Relaxed structures from a DFT study of the aqueous equilibrium [Cu(C2H3O2)(H2O)5]⁺ + C2H3O2⁻ ⇌ [Cu(C2H3O2)2(H2O)3] + 2 H2O; ligand, in any protonation state: acetate

They can include metastable forms and fragments. Learned potentials proposed many of the starting structures.

A dissolved species (4 C, 1 Cu, 12 H and 7 O atoms, doublet), relaxed in B3LYP-D4 in a continuum of water:
24
pbc="F F F"
Cu -0.215 0.052 0.036
O 0.146 1.887 -0.58
C -0.286 2.512 -1.614
C 0.213 3.928 -1.779
O -1.066 2.013 -2.461
H -0.261 4.419 -2.638
H 1.305 3.907 -1.924
H 0.016 4.5 -0.86
O -0.735 -1.714 0.729
C -0.294 -2.333 1.765
C -0.764 -3.76 1.924
O 0.484 -1.825 2.607
H -0.439 -4.18 2.884
H -0.352 -4.364 1.1
H -1.861 -3.801 1.845
O -1.291 -0.397 -1.613
O 1.797 -0.737 -0.785
O 0.493 0.63 1.843
H 2.225 -1.339 -0.156
H 0.638 -0.265 2.29
H -1.356 0.503 -2.073
H 2.437 -0.019 -0.912
H -2.195 -0.681 -1.4
H 1.358 1.065 1.772

A dissolved species (4 C, 1 Cu, 14 H and 8 O atoms, doublet), relaxed in B3LYP-D4 in a continuum of water:
27
pbc="F F F"
Cu 0.235 -0.197 -0.089
O -0.92 -1.677 0.497
C -1.699 -2.423 -0.197
C -2.515 -3.427 0.583
O -1.822 -2.344 -1.444
H -3.307 -2.886 1.126
H -1.887 -3.932 1.331
H -2.98 -4.164 -0.085
O 1.4 1.314 -0.601
C 1.428 2.457 -0.022
C 2.294 3.516 -0.662
O 0.759 2.729 1.007
H 2.657 4.229 0.091
H 1.671 4.069 -1.386
H 3.134 3.068 -1.208
O 2.083 -1.676 -0.17
O -1.67 1.44 0.029
O -0.116 -0.52 -2.078
O 0.555 0.226 1.913
H 2.225 -2.1 0.691
H 2.898 -1.175 -0.329
H -2.302 1.133 0.696
H -1.114 2.092 0.497
H -0.517 0.262 -2.488
H -0.842 -1.221 -2.018
H 0.572 1.218 1.871
H -0.22 -0.012 2.447

A dissolved species (4 C, 1 Cu, 10 H and 6 O atoms, doublet), relaxed in B3LYP-D4 in a continuum of water:
21
pbc="F F F"
Cu -0.162 -0.212 0.462
O 0.164 -1.893 1.56
C 1.387 -1.901 1.194
C 2.312 -3.002 1.6
O 1.768 -0.948 0.44
H 2.209 -3.818 0.865
H 2.035 -3.394 2.588
H 3.354 -2.657 1.593
O -1.829 2.422 -0.299
C -0.661 2.384 -0.754
C -0.149 3.492 -1.643
O 0.17 1.432 -0.517
H 0.798 3.881 -1.241
H 0.065 3.078 -2.642
H -0.882 4.303 -1.73
O -0.922 -1.383 -1.34
O -1.941 0.338 1.208
H -1.505 -0.853 -1.906
H -2.106 1.174 0.662
H -1.457 -2.151 -1.086
H -2.647 -0.292 0.987

A dissolved species (4 C, 1 Cu, 8 H and 5 O atoms, doublet), relaxed in B3LYP-D4 in a continuum of water:
18
pbc="F F F"
Cu -0.028 0.085 0.097
O -1.432 -0.514 1.439
C -0.501 -0.792 2.265
C -0.786 -1.412 3.593
O 0.692 -0.544 1.887
H -0.661 -2.503 3.491
H -0.067 -1.055 4.343
H -1.817 -1.204 3.907
O -0.793 1.145 -1.459
C 0.387 1.526 -1.761
C 0.654 2.361 -2.969
O 1.33 1.127 -1.001
H -0.22 2.979 -3.214
H 0.847 1.68 -3.815
H 1.546 2.984 -2.818
O 0.176 -1.897 -0.951
H 1.073 -2.019 -1.303
H -0.4 -1.948 -1.731

A dissolved species (4 C, 1 Cu, 12 H and 7 O atoms, doublet), relaxed in B3LYP-D4 in a continuum of water:
24
pbc="F F F"
Cu 0.712 -0.377 -0.288
O -0.346 -0.673 1.358
C -0.406 -1.704 2.117
C -1.324 -1.591 3.311
O 0.254 -2.757 1.929
H -0.859 -0.912 4.046
H -2.283 -1.146 3.011
H -1.485 -2.569 3.782
O -0.042 1.452 -0.268
C 0.095 2.387 -1.134
C -0.758 3.615 -0.922
O 0.862 2.32 -2.127
H -0.384 4.464 -1.508
H -0.8 3.874 0.146
H -1.786 3.383 -1.248
O 1.558 -2.2 -0.193
O 2.092 0.126 -1.666
O -0.888 -1.142 -1.779
H -0.561 -1.864 -2.337
H 1.152 -2.574 0.661
H 2.117 -0.503 -2.405
H -1.149 -0.447 -2.405
H 2.519 -2.156 -0.059
H 1.709 0.996 -2.023

A dissolved species (4 C, 1 Cu, 10 H and 6 O atoms, doublet), relaxed in B3LYP-D4 in a continuum of water:
21
pbc="F F F"
Cu 0.142 -0.107 0.552
O -0.344 1.732 0.949
C -0.152 2.765 0.2
C -0.785 4.044 0.696
O 0.493 2.745 -0.87
H -0.477 4.901 0.083
H -1.881 3.938 0.651
H -0.514 4.213 1.748
O 0.196 -1.995 0.101
C 0.603 -2.516 -1.007
C 0.39 -4.006 -1.131
O 1.134 -1.865 -1.933
H 0.856 -4.517 -0.275
H -0.69 -4.22 -1.093
H 0.808 -4.389 -2.07
O 1.577 0.386 -0.695
O -0.995 -0.627 2.135
H 1.497 -0.317 -1.401
H -1.675 0.03 2.36
H -1.457 -1.476 2.027
H 1.275 1.281 -1.026

A dissolved species (4 C, 1 Cu, 8 H and 5 O atoms, doublet), relaxed in B3LYP-D4 in a continuum of water:
18
pbc="F F F"
Cu -0.617 0.009 -0.085
O -0.285 -0.223 1.906
C -1.521 -0.498 2.061
C -2.088 -0.856 3.393
O -2.24 -0.479 1.006
H -1.534 -0.353 4.196
H -1.974 -1.946 3.525
H -3.157 -0.611 3.437
O 0.921 0.558 -2.834
C 1.639 0.583 -1.81
C 3.124 0.823 -1.915
O 1.19 0.404 -0.614
H 3.415 1.053 -2.947
H 3.415 1.647 -1.246
H 3.656 -0.08 -1.574
O -1.426 0.216 -1.87
H -1.918 -0.564 -2.177
H -0.6 0.316 -2.452

A dissolved species with 12 outer waters (4 C, 1 Cu, 36 H and 19 O atoms, doublet), relaxed in B3LYP-D4 in a continuum of water:
60
pbc="F F F"
Cu -0.229 0.424 0.914
O -0.167 2.391 0.439
C -0.449 2.976 -0.661
C -0.472 4.484 -0.655
O -0.679 2.354 -1.736
H -0.898 4.872 -1.588
H 0.563 4.847 -0.551
H -1.04 4.854 0.209
O -0.851 -1.377 1.554
C -0.662 -1.963 2.681
C -1.276 -3.332 2.839
O 0.03 -1.477 3.61
H -1.498 -3.537 3.894
H -0.536 -4.072 2.493
H -2.179 -3.438 2.223
O -1.039 -0.065 -0.817
O 1.847 -0.366 0.355
O 0.39 0.958 2.731
H 2.203 -0.925 1.095
H 0.408 0.091 3.225
H -0.999 0.77 -1.353
H 2.481 0.37 0.217
H -1.999 -0.362 -0.783
H 1.315 1.315 2.685
O -3.529 -0.918 -0.862
H -3.893 -0.45 -1.652
H -3.367 -1.849 -1.146
O -0.229 -3.156 -0.53
H 0.311 -2.644 -1.173
H -0.494 -2.493 0.147
O 1.804 1.288 -2.626
H 1.708 0.314 -2.558
H 0.913 1.634 -2.42
O -4.456 0.542 -3.017
H -4.362 0.052 -3.848
H -3.89 1.346 -3.13
O 3.257 1.901 -0.38
H 4.194 1.821 -0.614
H 2.759 1.758 -1.228
O 0.799 4.141 2.475
H 0.37 3.565 1.807
H 1.614 3.646 2.678
O -2.797 -3.519 -1.484
H -2.776 -3.709 -2.434
H -1.849 -3.448 -1.214
O -2.933 2.826 -3.224
H -2.685 3.056 -4.132
H -2.078 2.727 -2.742
O 1.811 -4.269 0.997
H 2.493 -4.596 0.391
H 1.087 -3.934 0.413
O 2.822 2.132 2.409
H 3.011 2.094 1.446
H 3.603 1.758 2.845
O 1.533 -1.523 -2.033
H 2.321 -2.023 -2.294
H 1.735 -1.161 -1.128
O 2.638 -2.011 2.35
H 1.917 -1.836 2.983
H 2.376 -2.856 1.907

A dissolved species with 12 outer waters (4 C, 1 Cu, 38 H and 20 O atoms, doublet), relaxed in B3LYP-D4 in a continuum of water:
63
pbc="F F F"
Cu 0.742 -0.684 0.461
O -0.066 -2.358 1.153
C -1.031 -3.029 0.657
C -1.692 -4.038 1.565
O -1.463 -2.867 -0.516
H -2.451 -3.503 2.161
H -0.965 -4.476 2.261
H -2.196 -4.822 0.985
O 1.591 0.996 -0.198
C 1.692 2.126 0.398
C 2.085 3.304 -0.457
O 1.463 2.28 1.625
H 2.293 4.188 0.156
H 1.256 3.523 -1.148
H 2.964 3.05 -1.068
O 2.727 -1.808 0.005
O -1.51 0.39 0.853
O 0.085 -0.998 -1.442
O 1.131 -0.187 2.417
H 3.029 -2.405 0.735
H 3.45 -1.179 -0.131
H -2.2 0.098 0.217
H -1.403 1.342 0.624
H -0.363 -0.165 -1.772
H -0.62 -1.688 -1.271
H 1.27 0.8 2.315
H 0.274 -0.288 2.913
O 0.951 2.193 -3.956
H 0.901 1.911 -4.882
H 1.695 1.666 -3.562
O -4.031 -2.597 -1.337
H -4.125 -2.997 -2.214
H -3.126 -2.85 -1.031
O -0.347 4.342 1.963
H 0.4 3.701 1.948
H 0.054 5.2 1.761
O 3.422 -3.449 2.07
H 3.349 -2.798 2.814
H 4.349 -3.732 2.068
O 2.989 -1.521 3.951
H 3.75 -0.941 4.101
H 2.358 -0.984 3.414
O 1.937 -1.847 -3.287
H 1.216 -1.625 -2.65
H 1.507 -1.876 -4.154
O -1.371 -0.321 3.439
H -1.607 -0.07 2.509
H -1.652 -1.244 3.531
O -4.255 2.496 -0.184
H -4.089 1.608 -0.579
H -4.797 2.966 -0.836
O -1.043 1.259 -2.327
H -0.383 1.622 -2.969
H -1.09 1.913 -1.597
O 2.853 0.721 -2.663
H 2.643 -0.194 -2.955
H 2.429 0.794 -1.777
O -1.521 2.977 -0.149
H -1.176 3.573 0.555
H -2.504 3.01 -0.111
O -3.392 0.07 -1.191
H -3.677 -0.862 -1.353
H -2.714 0.284 -1.859
